Relaxed point defects in FeV2Pd3 (P4/mmm)

Each is one defect in a periodic cell, named by the atoms that it adds and removes. Nearby atoms may have rearranged, and its site needn't be the most stable one. Unless it was free, the lattice is the bulk crystal's, which may come from another functional.

One Fe vacancy (Fe17Pd54V36, net moment 4.2 μB), relaxed in r2SCAN:
107
Lattice="0 8.6689 0 8.6689 0 0 0 0 -20.104" pbc="T T T"
V 1.366 1.366 -18.708
V 7.303 1.366 -18.708
V 1.366 7.303 -18.708
V 7.303 7.303 -18.708
V 4.334 1.461 -18.641
V 1.461 4.334 -18.641
V 4.334 4.334 -18.627
V 7.208 4.334 -18.641
V 4.334 7.208 -18.641
Pd 0 0 -16.952
Pd 2.879 0 -17.027
Pd 5.79 0 -17.027
Pd 0 2.879 -17.027
Pd 2.857 2.857 -17.043
Pd 5.811 2.857 -17.043
Pd 0 5.79 -17.027
Pd 2.857 5.811 -17.043
Pd 5.811 5.811 -17.043
Pd 4.334 1.444 -15.102
Pd 1.451 1.451 -15.074
Pd 7.218 1.451 -15.074
Pd 1.444 4.334 -15.102
Pd 4.334 4.334 -15.142
Pd 7.225 4.334 -15.102
Pd 1.451 7.218 -15.074
Pd 4.334 7.225 -15.102
Pd 7.218 7.218 -15.074
Pd 0 0 -13.153
Pd 2.895 0 -13.158
Pd 5.774 0 -13.158
Pd 0 2.895 -13.158
Pd 2.897 2.897 -13.168
Pd 5.772 2.897 -13.168
Pd 0 5.774 -13.158
Pd 2.897 5.772 -13.168
Pd 5.772 5.772 -13.168
V 1.448 1.448 -11.519
V 4.334 1.45 -11.517
V 7.221 1.448 -11.519
V 1.45 4.334 -11.517
V 4.334 4.334 -11.516
V 7.219 4.334 -11.517
V 1.448 7.221 -11.519
V 4.334 7.219 -11.517
V 7.221 7.221 -11.519
Fe 0 0 -10.052
Fe 2.891 0 -10.052
Fe 5.778 0 -10.052
Fe 0 2.891 -10.052
Fe 2.888 2.888 -10.052
Fe 5.781 2.888 -10.052
Fe 0 5.778 -10.052
Fe 2.888 5.781 -10.052
Fe 5.781 5.781 -10.052
V 1.448 1.448 -8.585
V 4.334 1.45 -8.587
V 7.221 1.448 -8.585
V 1.45 4.334 -8.587
V 4.334 4.334 -8.588
V 7.219 4.334 -8.587
V 1.448 7.221 -8.585
V 4.334 7.219 -8.587
V 7.221 7.221 -8.585
Pd 0 0 -6.951
Pd 2.895 0 -6.946
Pd 5.774 0 -6.946
Pd 0 2.895 -6.946
Pd 2.897 2.897 -6.936
Pd 5.772 2.897 -6.936
Pd 0 5.774 -6.946
Pd 2.897 5.772 -6.936
Pd 5.772 5.772 -6.936
Pd 4.334 1.444 -5.002
Pd 1.451 1.451 -5.03
Pd 7.218 1.451 -5.03
Pd 1.444 4.334 -5.002
Pd 4.334 4.334 -4.962
Pd 7.225 4.334 -5.002
Pd 1.451 7.218 -5.03
Pd 4.334 7.225 -5.002
Pd 7.218 7.218 -5.03
Pd 0 0 -3.152
Pd 2.879 0 -3.077
Pd 5.79 0 -3.077
Pd 0 2.879 -3.077
Pd 2.857 2.857 -3.061
Pd 5.811 2.857 -3.061
Pd 0 5.79 -3.077
Pd 2.857 5.811 -3.061
Pd 5.811 5.811 -3.061
V 4.334 1.461 -1.463
V 1.461 4.334 -1.463
V 4.334 4.334 -1.477
V 7.208 4.334 -1.463
V 4.334 7.208 -1.463
V 1.366 1.366 -1.396
V 7.303 1.366 -1.396
V 1.366 7.303 -1.396
V 7.303 7.303 -1.396
Fe 2.961 0 0
Fe 5.708 0 0
Fe 2.882 2.882 0
Fe 5.786 2.882 0
Fe 0 2.961 0
Fe 0 5.708 0
Fe 2.882 5.786 0
Fe 5.786 5.786 0
